Relaxed structures from a DFT study of an O vacancy near the interface of amorphous HfO2 on amorphous SiO2

They can include metastable forms and reference structures, such as a clean host or a free molecule. Learned potentials proposed many of the starting structures, and made any amorphous part.

A reaction's end (H2Hf40O149Si35, charge +2), relaxed in r2SCAN:
226
Lattice="11 0 0 0 11 0 0 0 24.3671" pbc="T T T"
O 6.997 3.695 0.12
Hf 8.05 7.353 0.149
Si 7.962 2.379 0.222
Hf 3.295 10.765 0.197
O 0.768 8.728 0.53
O 1.208 3.248 0.554
O 6.992 1.252 0.948
Hf 4.353 7.633 0.876
O 9.299 2.805 1.08
Hf 10.627 4.612 1.151
O 1.631 0.27 1.253
O 6.274 8.016 1.263
O 8.751 5.809 1.45
O 9.038 8.716 1.406
Hf 10.812 10.39 1.354
Hf 7.257 10.067 1.486
O 3.99 0.885 1.838
O 3.378 9.254 1.879
O 9.016 0.152 1.979
Hf 2.244 2.104 2.046
O 0.68 5.884 2.281
O 4.192 3.376 2.493
O 3.485 6.713 2.451
Hf 5.671 1.95 2.656
O 0.191 1.426 2.923
O 5.822 10.781 2.915
O 7.39 3.016 2.961
O 0.23 9.14 2.983
Hf 9.261 1.888 3.097
O 9.844 4.135 3.229
Hf 7.928 4.97 3.157
Hf 1.674 7.65 3.178
O 7.581 9.185 3.334
O 1.556 3.482 3.386
Hf 9.365 8.307 3.418
Hf 3.725 10.453 3.477
Hf 4.052 5.092 3.624
O 6.014 5.527 3.587
O 2.576 1.023 3.901
Hf 0.43 5.002 4.318
O 8.371 6.676 4.288
O 8.205 0.616 4.378
O 10.965 7.116 4.41
O 2.774 8.757 4.471
O 5.447 1.675 4.618
O 2.244 5.986 4.571
Hf 6.67 10.165 4.841
Hf 1.148 1.994 4.957
O 10.029 2.333 5.162
O 4.673 10.214 5.218
O 3.957 3.896 5.296
O 9.35 9.105 5.331
O 7.651 4.436 5.409
O 6.173 8.221 5.418
O 4.534 6.311 5.542
Hf 6.604 6.27 5.624
O 0.328 0.188 5.703
O 1.343 3.876 5.81
O 10.223 5.295 6.023
Hf 9.243 0.34 6.076
Hf 4.158 8.385 6.089
Hf 9.906 7.32 6.212
Hf 4.536 2.209 6.291
Hf 9.084 3.631 6.509
Hf 2.834 5.185 6.531
O 2.506 1.623 6.571
O 7.349 10.646 6.702
O 8.105 6.813 7.024
O 8.441 1.837 7.168
O 0.507 8.098 7.154
Hf 0.863 10.138 7.261
O 2.8 9.708 7.378
O 4.954 0.583 7.524
O 3.255 7.035 7.459
O 5.997 2.896 7.573
O 9.856 10.354 7.82
O 3.494 3.723 7.915
O 5.145 8.802 7.853
O 0.099 3.041 8.003
O 1.312 5.567 7.961
O 5.9 5.79 8.054
Hf 6.843 0.963 8.214
Hf 1.931 2.266 8.398
O 8.893 4.293 8.424
O 0.956 0.497 8.768
Hf 1.744 7.473 8.756
Hf 7.857 6.052 8.905
Hf 4.071 10.361 8.917
Hf 10.896 4.675 9.125
Hf 5.216 4.019 9.169
O 9.851 6.536 9.252
Hf 5.007 7.425 9.263
O 3.4 1.307 9.466
O 6.155 10.457 9.592
O 8.505 1.115 9.67
O 3.269 8.494 9.67
O 0.491 8.96 9.663
O 7.021 7.634 9.773
Hf 10.174 10.806 9.789
O 3.932 5.811 9.879
O 6.042 2.202 10.046
O 6.97 4.617 10.147
O 1.494 3.585 10.227
O 1.157 6.269 10.429
Hf 8.051 2.902 10.576
O 9.146 9.27 10.722
O 9.936 3.72 10.828
Hf 10.467 7.64 10.902
O 4.07 3.646 10.964
Hf 7.122 9.371 10.986
O 3.935 10.61 11.235
O 10.775 0.918 11.322
Hf 4.329 1.681 11.306
Hf 2.755 5.149 11.288
O 5.203 8.348 11.276
Hf 0.416 2.675 11.688
O 8.974 6.639 11.908
Si 4.227 9.317 12.156
O 7.358 10.903 12.183
O 2.411 1.874 12.27
O 7.886 2.452 12.446
O 0.451 7.59 12.614
O 5.455 1.593 12.916
O 3.431 5.917 12.973
O 7.296 8.252 13.012
O 2.956 8.699 12.955
Si 7.019 1.208 13.057
O 0.852 4.095 13.133
Si 8.4 7.074 13.326
O 5.213 9.768 13.401
Si 1.925 1.364 13.727
H 0.465 1.727 13.725
O 1.901 10.809 13.959
Si 6.154 8.695 14.146
O 7.658 5.916 14.186
Si 0.107 7.49 14.165
O 9.477 4.111 14.314
Si 4.273 6.085 14.34
O 9.511 7.734 14.322
Si 2.333 9.305 14.331
Si 0.043 4.544 14.432
O 5.328 7.334 14.377
O 7.454 0.946 14.602
O 4.999 4.647 14.588
O 0.416 6.024 14.841
O 2.701 2.183 14.853
O 1.037 8.555 14.921
Si 8.268 4.818 15.196
O 7.012 9.404 15.325
O 3.406 9.356 15.53
H 10.549 2.835 15.616
O 3.396 6.349 15.699
O 0.273 3.457 15.822
O 7.115 3.865 15.809
Si 7.632 10.867 15.772
Si 5.495 3.957 15.971
O 4.88 2.474 16.231
Si 3.348 2.012 16.328
O 9.196 10.917 16.264
O 9.099 5.441 16.43
O 3.028 0.552 16.882
O 0.311 1.27 17.049
Si 3.335 9.975 17.022
O 6.843 0.306 17.104
O 4.911 4.843 17.208
Si 4.092 6.258 17.176
Si 0.865 2.761 17.343
O 2.436 2.993 17.283
O 5.226 7.382 17.429
Si 9.918 0.548 17.573
O 4.746 9.899 17.705
O 2.324 9.137 17.949
Si 8.864 5.725 18.006
O 7.505 6.506 18.165
Si 6.15 10.388 18.225
O 9.124 1.785 18.289
O 2.968 6.535 18.304
O 6.978 9.029 18.537
O 0.143 3.415 18.599
O 10.104 6.577 18.55
Si 6.367 7.525 18.576
O 10.202 10.44 18.688
O 8.69 4.322 18.781
Si 2.517 7.935 19.037
Si 9.62 3.079 19.151
O 5.924 0.255 19.544
O 1.113 7.708 19.73
Si 10.608 7.227 19.94
O 5.835 7.121 20.046
O 3.586 8.389 20.179
Si 9.772 10.134 20.233
O 9.746 8.531 20.376
O 8.315 10.733 20.554
O 9.611 2.851 20.747
Si 6.923 0.518 20.767
O 7.138 2.105 20.837
O 10.502 6.107 21.107
Si 4.663 7.561 21.08
O 10.84 10.88 21.191
Si 8.284 2.853 21.694
O 3.885 6.279 21.678
O 6.205 0.002 22.107
O 7.773 4.334 22.058
O 5.373 8.489 22.227
Si 0.398 0.339 22.635
O 0.966 1.874 22.569
O 1.029 7.501 22.6
O 5.168 4.241 22.689
Si 10.682 6.543 22.666
O 2.565 4.12 22.762
Si 3.838 5.159 22.868
O 1.7 10.29 22.932
Si 6.099 9.701 23.033
O 8.478 2.025 23.08
O 9.424 7.394 23.146
Si 6.644 4.644 23.197
Si 1.958 2.799 23.484
Si 1.573 8.683 23.524
O 6.727 6.178 23.61
O 10.822 5.303 23.7
O 3.169 8.637 23.829
O 7.497 9.325 23.762
O 10.418 0.054 23.855
O 3.095 1.784 24.052
O 3.89 5.959 24.264
O 5.249 10.162 24.358

A reaction's end (H2Hf40O149Si35, charge +2), relaxed in r2SCAN:
226
Lattice="11 0 0 0 11 0 0 0 24.3671" pbc="T T T"
O 6.941 3.692 0.115
Hf 7.997 7.361 0.133
Si 7.921 2.388 0.199
Hf 3.232 10.776 0.202
O 0.709 8.697 0.482
O 1.134 3.266 0.564
Hf 4.307 7.646 0.869
O 6.975 1.261 0.963
O 9.262 2.823 1.052
Hf 10.585 4.656 1.137
O 1.552 0.274 1.266
O 6.226 8.043 1.256
Hf 10.755 10.335 1.273
O 8.706 5.83 1.445
O 9.007 8.722 1.402
Hf 7.238 10.089 1.49
O 3.944 0.9 1.837
O 3.323 9.267 1.881
O 9.024 0.17 1.975
Hf 2.197 2.121 2.041
O 0.655 5.917 2.279
O 4.201 3.398 2.485
O 3.469 6.736 2.468
Hf 5.657 1.972 2.64
O 5.795 10.8 2.911
O 0.203 1.56 2.968
O 7.377 3.038 2.965
O 0.211 9.151 2.955
Hf 9.255 1.924 3.078
O 9.831 4.165 3.216
Hf 7.901 4.996 3.158
Hf 1.663 7.679 3.18
O 7.571 9.223 3.341
O 1.619 3.554 3.397
Hf 9.35 8.332 3.425
Hf 3.701 10.479 3.473
Hf 4.028 5.101 3.621
O 5.994 5.542 3.596
O 2.569 1.054 3.911
Hf 0.421 5.034 4.309
O 8.357 6.7 4.289
O 8.207 0.653 4.375
O 10.957 7.146 4.413
O 2.751 8.794 4.484
O 5.46 1.692 4.615
O 2.23 6.022 4.591
Hf 6.66 10.208 4.844
Hf 1.142 2.051 4.949
O 10.012 2.393 5.188
O 4.661 10.249 5.216
O 3.951 3.917 5.309
O 9.35 9.131 5.339
O 7.627 4.463 5.422
O 6.172 8.256 5.421
O 4.527 6.34 5.544
Hf 6.599 6.301 5.646
O 0.314 0.242 5.662
O 1.329 3.905 5.829
O 10.215 5.321 6.011
Hf 9.237 0.4 6.077
Hf 4.154 8.417 6.078
Hf 9.916 7.353 6.219
Hf 4.552 2.23 6.278
Hf 9.063 3.688 6.518
Hf 2.834 5.217 6.535
O 2.512 1.642 6.584
O 7.353 10.699 6.704
O 8.129 6.835 7.036
O 0.517 8.162 7.139
O 8.463 1.882 7.207
Hf 0.888 10.197 7.203
O 2.805 9.712 7.382
O 4.957 0.631 7.545
O 3.308 7.055 7.489
O 6.017 2.925 7.561
O 5.159 8.88 7.821
O 9.892 10.412 7.822
O 3.504 3.765 7.941
O 1.316 5.624 7.95
O 5.963 5.82 8.028
O 0.175 3.071 8.135
Hf 6.855 1.002 8.238
Hf 1.986 2.283 8.41
O 8.963 4.334 8.457
O 1.022 0.496 8.742
Hf 1.76 7.553 8.722
Hf 7.911 6.094 8.935
Hf 4.08 10.404 8.931
Hf 5.272 4.048 9.158
Hf 10.954 4.73 9.182
O 9.918 6.605 9.219
Hf 5.05 7.486 9.204
O 3.429 1.356 9.51
O 6.168 10.495 9.598
O 8.548 1.149 9.701
O 7.051 7.707 9.71
O 3.295 8.534 9.663
O 0.517 9.012 9.693
Hf 10.237 10.845 9.773
O 4.056 5.851 9.87
O 6.085 2.239 10.057
O 7.012 4.647 10.147
O 1.513 3.707 10.41
O 1.236 6.346 10.383
Hf 8.093 2.928 10.605
O 9.197 9.332 10.749
O 4.122 3.693 10.945
O 9.961 3.805 10.937
Hf 10.493 7.668 10.896
Hf 7.152 9.391 10.978
O 10.916 1.059 11.237
Hf 2.838 5.226 11.216
O 5.213 8.383 11.223
O 3.944 10.656 11.247
Hf 4.336 1.733 11.349
O 8.9 6.654 11.728
Hf 0.41 2.763 11.842
Si 4.214 9.32 12.116
O 7.35 10.89 12.207
O 2.455 2.044 12.383
O 7.951 2.426 12.469
O 0.429 7.32 12.608
O 2.909 8.663 12.842
O 5.495 1.626 12.924
O 7.225 8.163 12.93
Si 7.049 1.202 13.084
O 3.28 5.735 13.118
Si 8.344 6.979 13.188
O 5.167 9.705 13.405
O 0.94 4.142 13.6
H 1.827 4.568 13.646
Si 1.978 1.413 13.806
H 0.491 1.698 13.767
O 2.116 10.85 13.888
O 7.686 5.732 13.985
Si 0.026 7.47 14.146
Si 6.129 8.614 14.102
O 9.423 7.694 14.176
Si 2.302 9.289 14.229
O 5.304 7.235 14.311
Si 4.26 5.983 14.414
O 7.45 0.899 14.619
O 4.99 4.548 14.631
O 9.578 4.092 14.654
O 0.879 8.713 14.708
O 2.66 2.208 14.998
Si 0.077 4.588 15.003
O 0.352 6.161 15.052
Si 8.225 4.831 15.227
O 7.029 9.319 15.248
O 3.317 9.126 15.463
Si 7.655 10.773 15.744
O 7.119 3.812 15.814
O 3.481 6.272 15.817
Si 5.504 3.818 15.998
O 4.931 2.317 16.214
O 9.215 10.821 16.22
O 0.597 3.876 16.317
Si 3.396 1.878 16.421
O 8.739 5.791 16.419
O 3.153 0.348 16.773
O 0.32 1.294 16.914
Si 3.373 9.776 16.945
O 6.84 0.15 17.077
O 4.889 4.629 17.268
Si 4.227 6.119 17.271
Si 0.945 2.727 17.42
Si 9.985 0.518 17.478
O 2.555 2.705 17.526
O 5.526 7.067 17.455
O 4.816 9.581 17.566
O 2.35 9.037 17.94
Si 8.919 5.715 18.029
Si 6.158 10.19 18.165
O 9.143 1.661 18.284
O 3.17 6.521 18.418
O 8.94 4.185 18.483
O 10.234 6.529 18.461
O 7.051 8.89 18.543
O 10.307 10.403 18.599
Si 6.478 7.384 18.733
O 0.293 3.085 18.844
O 7.683 6.359 18.78
Si 9.697 2.939 19.131
Si 2.574 7.897 19.081
O 5.868 0.072 19.469
O 1.177 7.592 19.746
Si 10.644 7.187 19.881
O 5.755 7.142 20.147
Si 9.8 10.12 20.121
O 3.551 8.454 20.264
O 9.803 8.516 20.283
O 8.32 10.693 20.424
Si 6.896 0.416 20.658
O 9.483 2.843 20.726
O 7.043 2.012 20.762
O 10.444 6.101 21.074
O 10.815 10.884 21.134
Si 4.59 7.581 21.162
Si 8.148 2.804 21.636
O 3.783 6.299 21.721
O 7.617 4.28 22.001
O 6.209 10.912 22.021
O 5.314 8.444 22.351
Si 0.344 0.339 22.584
O 0.898 1.879 22.568
Si 10.618 6.563 22.625
O 0.969 7.519 22.552
O 5.067 4.244 22.727
O 2.472 4.136 22.78
Si 3.744 5.169 22.897
O 1.652 10.302 22.915
O 8.371 2.011 23.047
Si 6.059 9.707 23.048
O 9.355 7.411 23.113
Si 6.561 4.629 23.19
Si 1.873 2.808 23.49
Si 1.528 8.687 23.482
O 6.689 6.159 23.614
O 10.767 5.345 23.688
O 10.354 0.033 23.795
O 3.113 8.653 23.831
O 7.458 9.351 23.792
O 3.011 1.804 24.083
O 3.812 5.965 24.296
O 5.198 10.235 24.337

A reaction's end (H2Hf40O149Si35, charge +2), relaxed in r2SCAN:
226
Lattice="11 0 0 0 11 0 0 0 24.3671" pbc="T T T"
O 6.955 3.685 0.092
Hf 8.017 7.351 0.143
Si 7.944 2.387 0.178
Hf 3.262 10.764 0.177
O 1.166 3.247 0.545
O 0.763 8.696 0.508
O 6.992 1.256 0.932
Hf 4.335 7.631 0.855
O 9.275 2.813 1.052
Hf 10.597 4.62 1.115
O 1.581 0.269 1.234
O 6.249 8.035 1.261
Hf 10.779 10.348 1.278
O 8.725 5.812 1.446
O 9.031 8.712 1.399
Hf 7.247 10.076 1.477
O 3.957 0.888 1.824
O 3.347 9.255 1.853
O 9.024 0.154 1.96
Hf 2.21 2.099 2.028
O 0.675 5.878 2.252
O 3.484 6.719 2.447
O 4.201 3.387 2.474
Hf 5.661 1.956 2.617
O 0.192 1.478 2.946
O 5.803 10.784 2.89
O 7.378 3.024 2.953
O 0.223 9.155 2.955
Hf 9.251 1.894 3.074
Hf 1.657 7.655 3.134
O 9.839 4.132 3.208
Hf 7.924 4.971 3.156
O 7.579 9.206 3.333
O 1.589 3.496 3.386
Hf 9.364 8.332 3.412
Hf 3.708 10.453 3.453
Hf 4.045 5.092 3.608
O 6.013 5.533 3.588
O 2.56 1.013 3.891
Hf 0.431 5 4.279
O 8.367 6.694 4.289
O 8.201 0.629 4.365
O 10.96 7.12 4.37
O 2.766 8.745 4.437
O 5.444 1.666 4.586
O 2.238 5.985 4.564
Hf 6.649 10.19 4.823
Hf 1.13 1.985 4.942
O 10.016 2.334 5.17
O 4.65 10.212 5.201
O 3.938 3.897 5.284
O 9.368 9.119 5.334
O 7.661 4.448 5.415
O 6.161 8.233 5.397
O 4.541 6.301 5.548
Hf 6.61 6.289 5.607
O 0.327 0.19 5.751
O 1.317 3.862 5.812
O 10.228 5.295 5.976
Hf 4.129 8.366 6.038
Hf 9.242 0.355 6.067
Hf 4.534 2.21 6.249
Hf 9.901 7.307 6.179
Hf 9.098 3.653 6.52
Hf 2.796 5.173 6.512
O 2.507 1.642 6.561
O 7.338 10.673 6.677
O 8.114 6.815 7.034
O 0.49 8.061 7.145
O 8.468 1.85 7.2
O 2.773 9.727 7.329
Hf 0.809 10.105 7.314
O 3.191 7.033 7.411
O 4.957 0.609 7.511
O 6.006 2.921 7.509
O 5.119 8.783 7.816
O 3.501 3.73 7.914
O 9.813 10.405 7.855
O 1.3 5.503 8.008
O 0.086 3.046 8.066
O 5.927 5.815 8.073
Hf 6.86 0.99 8.194
Hf 1.906 2.296 8.356
O 8.941 4.346 8.424
O 0.958 0.524 8.776
Hf 1.72 7.423 8.753
Hf 4.058 10.314 8.826
Hf 7.906 6.078 8.926
Hf 5.252 4.064 9.087
Hf 10.89 4.651 9.24
O 9.897 6.549 9.254
Hf 5.018 7.431 9.261
O 3.378 1.29 9.436
O 6.154 10.452 9.518
O 3.261 8.474 9.631
O 0.481 8.99 9.591
O 7.037 7.689 9.75
O 8.497 1.168 9.774
Hf 10.178 10.905 9.821
O 6.064 2.195 9.944
O 3.956 5.815 9.866
O 7.018 4.593 10.142
O 1.507 3.577 10.316
O 1.181 6.255 10.458
Hf 7.994 2.901 10.762
O 9.134 9.388 10.781
O 4.151 3.621 10.88
Hf 10.457 7.724 10.876
Hf 7.1 9.408 10.949
O 9.927 3.586 10.957
Hf 4.413 1.644 11.055
O 5.208 8.35 11.248
O 3.948 10.591 11.205
Hf 2.796 5.119 11.278
O 10.853 0.884 11.408
O 8.946 6.698 11.801
Hf 0.551 2.625 11.85
O 6.838 0.059 12.076
Si 4.213 9.292 12.137
O 2.598 1.974 12.294
O 0.456 7.69 12.527
O 7.238 2.531 12.55
O 2.943 8.651 12.915
O 3.459 5.795 13.006
O 7.294 8.294 12.965
Si 6.586 1.184 13.188
O 4.872 1.416 13.222
O 0.811 3.937 13.329
Si 8.409 7.091 13.254
O 5.152 9.688 13.447
H 10.759 1.092 13.721
Si 3.215 1.371 13.67
O 2.514 10.954 13.924
O 7.699 5.883 14.054
Si 0.122 7.593 14.088
Si 6.144 8.618 14.137
H 10.892 1.623 14.234
O 9.513 7.8 14.214
O 5.369 7.229 14.31
Si 2.428 9.372 14.296
Si 4.303 5.988 14.38
O 7.176 0.852 14.627
O 9.553 4.176 14.584
Si 0.146 4.551 14.685
O 5.019 4.555 14.674
O 0.465 6.14 14.719
O 0.974 8.817 14.735
O 2.948 2.291 14.937
Si 8.281 4.935 15.245
O 6.994 9.315 15.326
O 3.374 9.171 15.591
O 3.498 6.335 15.757
Si 7.543 10.796 15.8
O 7.168 3.944 15.882
O 0.639 3.883 16.061
Si 5.558 3.935 16.087
O 9.109 10.951 16.201
O 5.025 2.432 16.398
O 8.84 5.881 16.422
Si 3.469 2.001 16.465
O 3.225 0.462 16.799
O 0.273 1.36 16.867
Si 3.345 9.887 17.045
O 6.725 0.201 17.113
Si 4.233 6.268 17.22
Si 0.899 2.834 17.261
O 4.905 4.784 17.309
O 5.547 7.209 17.381
Si 9.938 0.611 17.455
O 2.506 2.813 17.458
O 4.724 9.649 17.79
Si 8.936 5.799 18.028
O 2.257 9.21 18.019
O 9.11 1.755 18.266
O 3.17 6.705 18.347
Si 6.1 10.28 18.268
O 8.834 4.282 18.529
O 10.277 6.554 18.48
O 7.027 9.001 18.607
O 10.253 10.479 18.564
O 0.234 3.266 18.666
O 7.71 6.512 18.73
Si 6.467 7.48 18.696
Si 9.679 3.048 19.081
Si 2.552 8.02 19.099
O 5.869 0.194 19.555
O 1.188 7.637 19.792
Si 10.655 7.23 19.894
O 5.706 7.159 20.076
Si 9.804 10.169 20.1
O 3.534 8.524 20.302
O 9.803 8.564 20.258
O 8.341 10.759 20.451
Si 6.934 0.501 20.716
O 9.55 2.911 20.69
O 7.098 2.094 20.797
O 10.441 6.135 21.076
Si 4.591 7.616 21.139
O 10.851 10.897 21.11
Si 8.237 2.873 21.634
O 3.801 6.328 21.716
O 7.7 4.343 22.02
O 6.269 10.983 22.085
O 5.365 8.481 22.296
Si 0.372 0.328 22.571
O 0.932 1.866 22.558
Si 10.63 6.555 22.631
O 0.991 7.494 22.581
O 5.11 4.264 22.675
O 2.512 4.128 22.762
Si 3.778 5.175 22.869
O 1.674 10.281 22.907
O 8.457 2.056 23.034
Si 6.098 9.721 23.04
O 9.38 7.412 23.132
Si 6.593 4.646 23.176
Si 1.915 2.797 23.47
Si 1.557 8.672 23.49
O 6.69 6.171 23.628
O 10.766 5.313 23.669
O 10.383 0.014 23.784
O 3.151 8.636 23.807
O 7.486 9.34 23.79
O 3.053 1.79 24.055
O 3.843 5.949 24.281
O 5.228 10.214 24.341

A reaction's end (H2Hf40O149Si35, charge +2), relaxed in r2SCAN:
226
Lattice="11 0 0 0 11 0 0 0 24.3671" pbc="T T T"
O 7.025 3.677 0.087
Hf 8.021 7.355 0.113
Si 7.981 2.356 0.176
Hf 3.264 10.752 0.227
O 0.748 8.671 0.487
O 1.167 3.258 0.578
O 7.015 1.239 0.935
Hf 4.319 7.607 0.891
O 9.306 2.789 1.058
Hf 10.595 4.641 1.127
O 6.236 8.026 1.235
O 1.56 0.252 1.281
Hf 10.776 10.299 1.277
O 8.717 5.799 1.417
O 9.018 8.699 1.407
Hf 7.256 10.079 1.482
O 3.947 0.876 1.868
O 3.374 9.259 1.885
O 9.045 0.14 1.987
Hf 2.196 2.096 2.072
O 0.641 5.893 2.298
O 4.189 3.365 2.495
O 3.442 6.703 2.475
Hf 5.659 1.945 2.657
O 5.811 10.793 2.914
O 0.212 1.534 3.002
O 7.382 3.002 2.954
O 0.214 9.117 2.969
Hf 9.264 1.893 3.091
Hf 7.893 4.961 3.117
O 9.819 4.144 3.22
Hf 1.653 7.641 3.219
O 7.569 9.204 3.337
O 1.625 3.538 3.425
Hf 9.346 8.314 3.438
Hf 3.699 10.457 3.5
Hf 3.99 5.058 3.628
O 5.966 5.506 3.566
O 2.556 1.024 3.941
O 8.319 6.673 4.241
Hf 0.397 5.004 4.329
O 8.213 0.623 4.39
O 10.926 7.117 4.445
O 2.762 8.766 4.491
O 5.439 1.693 4.629
O 2.206 6.002 4.607
Hf 6.659 10.192 4.846
Hf 1.131 2.013 4.994
O 10.004 2.361 5.199
O 4.661 10.238 5.237
O 3.942 3.916 5.336
O 7.608 4.439 5.401
O 6.155 8.251 5.422
O 9.325 9.098 5.362
O 4.515 6.336 5.561
Hf 6.577 6.292 5.556
O 0.312 0.209 5.773
O 1.315 3.897 5.844
O 10.188 5.3 6.046
Hf 9.227 0.366 6.109
Hf 4.147 8.408 6.118
Hf 4.526 2.221 6.309
Hf 9.886 7.324 6.256
Hf 9.028 3.652 6.519
O 2.502 1.656 6.608
Hf 2.806 5.203 6.558
O 7.32 10.676 6.716
O 8.047 6.796 7.011
O 8.415 1.854 7.204
O 0.497 8.091 7.18
Hf 0.829 10.133 7.332
O 2.781 9.757 7.401
O 3.211 7.059 7.474
O 4.934 0.602 7.561
O 5.97 2.912 7.618
O 5.117 8.804 7.897
O 9.817 10.385 7.87
O 0.079 3.055 8.049
O 3.468 3.746 7.958
O 1.302 5.559 8.037
O 5.827 5.798 8.141
Hf 6.816 0.982 8.242
Hf 1.917 2.291 8.433
O 8.85 4.3 8.451
O 0.92 0.534 8.816
Hf 1.728 7.462 8.806
Hf 7.81 6.063 8.903
Hf 4.045 10.376 8.949
Hf 5.162 4.043 9.219
Hf 10.848 4.682 9.159
O 9.818 6.563 9.213
Hf 4.961 7.425 9.316
O 3.369 1.313 9.528
O 0.477 8.994 9.633
O 6.128 10.485 9.631
O 8.51 1.163 9.726
O 3.232 8.525 9.696
O 6.987 7.635 9.81
Hf 10.147 10.875 9.829
O 3.83 5.845 9.944
O 6.007 2.223 10.094
O 6.93 4.65 10.193
O 1.455 3.581 10.281
O 1.096 6.31 10.536
Hf 7.987 2.939 10.621
O 9.105 9.309 10.682
O 9.898 3.699 10.854
Hf 10.429 7.704 10.879
O 4.032 3.669 11.031
Hf 7.092 9.376 11.005
O 5.159 8.367 11.313
O 3.903 10.63 11.334
Hf 4.305 1.701 11.368
Hf 2.696 5.151 11.399
O 10.896 0.825 11.471
Hf 0.372 2.704 11.733
O 9.041 6.62 11.915
Si 4.23 9.335 12.236
O 7.359 10.882 12.228
O 2.417 1.906 12.414
O 7.878 2.443 12.478
O 0.314 8.078 12.613
O 5.46 1.582 12.946
H 0.894 10.661 12.865
O 3.456 5.955 13.037
O 7.254 8.164 12.972
O 2.936 8.733 13.035
Si 7.022 1.194 13.099
O 0.941 4.112 13.088
Si 8.381 7.009 13.313
O 5.227 9.735 13.479
O 1.493 10.76 13.65
Si 1.869 1.426 13.839
H 0.461 1.877 13.942
O 7.694 5.794 14.119
Si 10.998 7.6 14.117
Si 6.21 8.665 14.177
O 9.588 4.046 14.315
O 9.409 7.754 14.34
Si 2.183 9.316 14.332
Si 4.304 6.072 14.412
Si 0.15 4.53 14.47
O 0.395 6.107 14.531
O 5.367 7.325 14.486
O 7.462 0.937 14.633
O 5.001 4.614 14.622
O 0.957 8.56 15.007
O 2.796 1.661 15.068
Si 8.35 4.725 15.155
O 7.157 9.376 15.278
O 3.14 9.846 15.467
Si 7.79 10.83 15.746
O 0.679 3.831 15.812
O 7.164 3.805 15.774
O 3.429 6.341 15.77
Si 5.549 3.898 15.981
O 9.379 10.922 16.122
O 4.936 2.417 16.263
O 9.121 5.447 16.376
Si 3.43 1.931 16.562
O 0.402 1.417 16.867
Si 3.426 10.031 17.061
O 7.122 0.197 17.161
Si 0.909 2.955 17.155
O 4.982 4.785 17.226
O 4.985 9.826 17.241
O 2.52 3.022 17.32
Si 4.105 6.158 17.252
O 3.205 0.588 17.406
Si 10.065 0.643 17.425
O 5.182 7.309 17.594
O 2.551 9.007 17.915
Si 8.904 5.715 17.956
O 7.53 6.474 18.142
Si 6.223 10.295 18.132
O 9.2 1.817 18.159
O 2.959 6.38 18.372
O 0.179 3.467 18.503
O 10.139 6.592 18.486
O 6.947 8.941 18.632
O 10.362 10.546 18.574
O 8.724 4.327 18.744
Si 6.387 7.427 18.666
Si 2.597 7.832 19.046
Si 9.683 3.085 19.057
O 5.864 0.184 19.42
O 1.155 7.727 19.692
Si 10.633 7.263 19.867
Si 9.831 10.204 20.081
O 5.921 6.997 20.156
O 3.673 8.299 20.176
O 9.79 8.599 20.236
O 8.346 10.783 20.329
Si 6.914 0.472 20.616
O 9.597 2.808 20.657
O 7.104 2.059 20.765
O 10.472 6.169 21.058
Si 4.714 7.483 21.129
O 10.842 10.905 21.14
Si 8.27 2.804 21.604
O 3.879 6.238 21.723
O 7.748 4.282 21.988
O 6.263 10.901 21.968
O 5.374 8.434 22.284
O 1.028 7.502 22.549
Si 0.379 0.326 22.597
O 0.937 1.865 22.593
Si 10.661 6.571 22.623
O 5.161 4.195 22.707
O 2.549 4.097 22.797
Si 3.836 5.113 22.903
O 1.688 10.281 22.923
O 8.473 2.006 23.022
Si 6.093 9.704 23.005
O 9.414 7.432 23.127
Si 6.657 4.606 23.154
Si 1.919 2.788 23.515
Si 1.573 8.668 23.489
O 6.754 6.143 23.561
O 10.798 5.335 23.672
O 10.384 0.002 23.8
O 3.157 8.62 23.841
O 7.477 9.342 23.779
O 3.043 1.778 24.113
O 3.902 5.915 24.301
O 5.221 10.252 24.279
